Relaxed structures: MgCuPI

One point defect at a time was put into MgCuPI: P vacancy; Cu-on-P antisite; P-on-Cu antisite. The perfect cell has 32 atoms. Its lattice was held, and the atoms relaxed.

MgCuPI (Pmm2), relaxed in PBEsol (VASP):
{"group": "Pmm2", "cell": {"a": 3.654, "b": 4.281, "c": 6.401}, "sites": [["Cu", "1a", 0, 0, 0.4761], ["I", "1b", 0, 0.5, 0.2107], ["Mg", "1d", 0.5, 0.5, 0.8723], ["P", "1c", 0.5, 0, 0.6771]]}

A neutral P vacancy in MgCuPI (Pmm2), 32-atom cell, relaxed in PBEsol (VASP):
{"group": "Fmm2", "cell": {"a": 14.618, "b": 17.122, "c": 12.802}, "sites": [["Cu", "8d", 0.0959, 0, 0.9198], ["Cu", "8d", 0.2207, 0, 0.4077], ["Cu", "16e", 0.1297, 0.2379, 0.3785], ["I", "16e", 0.1258, 0.1151, 0.5016], ["I", "16e", 0.128, 0.125, 0.0333], ["Mg", "8c", 0, 0.1173, 0.6773], ["Mg", "8c", 0, 0.1746, 0.1704], ["Mg", "16e", 0.2378, 0.1222, 0.6931], ["P", "4a", 0, 0, 0.7853], ["P", "8b", 0.25, 0.25, 0.2768], ["P", "8c", 0, 0.2278, 0.8023], ["P", "8d", 0.1859, 0, 0.7737]]}

A neutral Cu-on-P antisite in MgCuPI (Pmm2), 32-atom cell, relaxed in PBEsol (VASP):
32
Lattice="-7.3088 0 -6.401 7.3088 0 -6.401 0 -8.5611 -6.401" pbc="T T T"
Cu 1.279 -8.559 -16.081
Cu -3.947 -8.549 -15.397
I 0.038 -6.592 -14.44
I 3.697 -6.454 -14.309
I -3.643 -6.371 -13.972
I 0.108 -2.041 -13.983
Mg 1.89 -6.371 -12.127
Mg 5.39 -6.391 -12.022
Mg -1.919 -2.148 -12.023
Mg -1.701 -6.465 -11.932
Mg -5.322 -6.708 -11.608
Mg 1.98 -1.849 -11.608
P 4.628 -8.55 -10.966
P 2.259 -8.559 -10.941
P -5.463 -4.318 -10.83
P -1.743 -4.267 -10.766
P 5.568 -4.277 -10.759
P 1.844 -4.239 -10.832
P -1.459 -8.552 -10.663
Cu -3.626 -4.336 -9.553
Cu 3.68 -4.206 -9.553
Cu 0.492 -8.552 -9.509
Cu 0.08 -4.503 -9.49
Cu -7.224 -4.05 -9.486
Cu -1.358 -0.018 -9.183
I 0.035 -1.986 -8.031
I 3.695 -2.081 -7.914
I 0.111 -6.514 -7.579
I -3.645 -2.166 -7.568
Mg 1.893 -2.187 -5.724
Mg -1.701 -2.08 -5.528
Cu -3.654 0 -3.817

A neutral P-on-Cu antisite in MgCuPI (Pmm2), 32-atom cell, relaxed in PBEsol (VASP):
{"group": "Fmm2", "cell": {"a": 14.618, "b": 17.122, "c": 12.802}, "sites": [["Cu", "4a", 0, 0, 0.7706], ["Cu", "8b", 0.25, 0.25, 0.271], ["Cu", "8c", 0, 0.245, 0.7522], ["Cu", "8d", 0.2432, 0, 0.7502], ["I", "8c", 0, 0.1224, 0.896], ["I", "8c", 0, 0.1491, 0.4031], ["I", "16e", 0.2492, 0.1203, 0.3948], ["Mg", "16e", 0.1242, 0.1266, 0.5661], ["Mg", "16e", 0.1257, 0.1264, 0.0622], ["P", "4a", 0, 0, 0.2603], ["P", "8d", 0.1137, 0, 0.6562], ["P", "8d", 0.1215, 0, 0.1642], ["P", "16e", 0.1309, 0.249, 0.1617]]}
